Relaxed structures: VZnCd2Ga3

In VZnCd2Ga3, every Ga atom was replaced by Al, In, Sn or Pb. Each began in the structure of VZnCd2Ga3, and the atoms and the lattice relaxed within its symmetry.

VZnCd2Ga3 (C2/m), relaxed in PBEsol:
{"group": "C2/m", "cell": {"a": 9.199, "b": 5.508, "c": 5.691, "beta": 122.56}, "sites": [["Cd", "4f", 0.25, 0.25, 0.5], ["Ga", "2b", 0, 0.5, 0], ["Ga", "4e", 0.25, 0.25, 0], ["V", "2a", 0, 0, 0], ["Zn", "2c", 0, 0, 0.5]]}

VZnCd2Al3 (C2/m), relaxed in r2SCAN:
{"group": "C2/m", "cell": {"a": 9.341, "b": 5.561, "c": 5.722, "beta": 123.03}, "sites": [["Al", "2b", 0, 0.5, 0], ["Al", "4e", 0.25, 0.25, 0], ["Cd", "4f", 0.25, 0.25, 0.5], ["V", "2a", 0, 0, 0], ["Zn", "2c", 0, 0, 0.5]]}

VZnCd2Sn3 (C2/m), spin-polarized, not the ground state, unstable to distortion according to a learned potential, relaxed in r2SCAN (doubtful):
{"group": "C2/m", "cell": {"a": 9.991, "b": 6.513, "c": 5.964, "beta": 124.02}, "sites": [["Cd", "4f", 0.25, 0.25, 0.5], ["Sn", "2b", 0, 0.5, 0], ["Sn", "4e", 0.25, 0.25, 0], ["V", "2a", 0, 0, 0], ["Zn", "2c", 0, 0, 0.5]]}

VZnCd2Pb3 (C2/m), spin-polarized, not the ground state, unstable to distortion according to a learned potential, relaxed in r2SCAN:
{"group": "C2/m", "cell": {"a": 10.436, "b": 6.687, "c": 6.164, "beta": 124.85}, "sites": [["Cd", "4e", 0.25, 0.25, 0], ["Pb", "2b", 0, 0.5, 0], ["Pb", "4f", 0.25, 0.25, 0.5], ["V", "2a", 0, 0, 0], ["Zn", "2c", 0, 0, 0.5]]}

VZnCd2Pb3 (C2/m), held on the lattice of VZnCd2Ga3, spin-polarized, relaxed in PBEsol:
{"group": "C2/m", "cell": {"a": 9.199, "b": 5.508, "c": 5.691, "beta": 122.56}, "sites": [["Cd", "4f", 0.25, 0.25, 0.5], ["Pb", "2b", 0, 0.5, 0], ["Pb", "4e", 0.25, 0.25, 0], ["V", "2a", 0, 0, 0], ["Zn", "2c", 0, 0, 0.5]]}

VZnCd2Pb3 (C2/m), held on the lattice of VZnCd2Ga3, spin-polarized, relaxed in r2SCAN (doubtful):
{"group": "C2/m", "cell": {"a": 9.232, "b": 5.534, "c": 5.733, "beta": 122.32}, "sites": [["Cd", "4f", 0.25, 0.25, 0.5], ["Pb", "2b", 0, 0.5, 0], ["Pb", "4e", 0.25, 0.25, 0], ["V", "2a", 0, 0, 0], ["Zn", "2c", 0, 0, 0.5]]}
